Relaxed structures from a DFT study of the gas-phase oxidative addition Ir(C2H4)Cp + SiH2Cl2 → IrH(SiHCl2)(C2H4)Cp

They can include metastable forms and fragments. Learned potentials proposed many of the starting structures.

A free molecule (7 C, 2 Cl, 11 H, 1 Ir and 1 Si atoms, singlet), relaxed in ωB97X-D3(BJ):
22
pbc="F F F"
Ir 0.302 -0.139 -0.016
C 0.211 -2.219 0.397
H 0.116 -2.39 1.474
H 0.987 -2.822 -0.081
C -0.943 -1.844 -0.355
H -1.906 -1.712 0.148
H -1.045 -2.205 -1.383
C -1.012 1.069 1.42
H -2.055 0.841 1.636
C -0.541 1.893 0.357
H -1.159 2.411 -0.377
C 0.896 1.916 0.418
H 1.551 2.477 -0.246
C 1.301 1.126 1.551
H 2.324 0.964 1.886
C 0.124 0.599 2.154
H 0.091 -0.059 3.022
Cl 1.004 1.536 -3.146
Si -0.06 -0.017 -2.264
H 0.255 -1.202 -3.092
Cl -2.042 0.416 -2.735
H 1.603 -0.638 -0.766
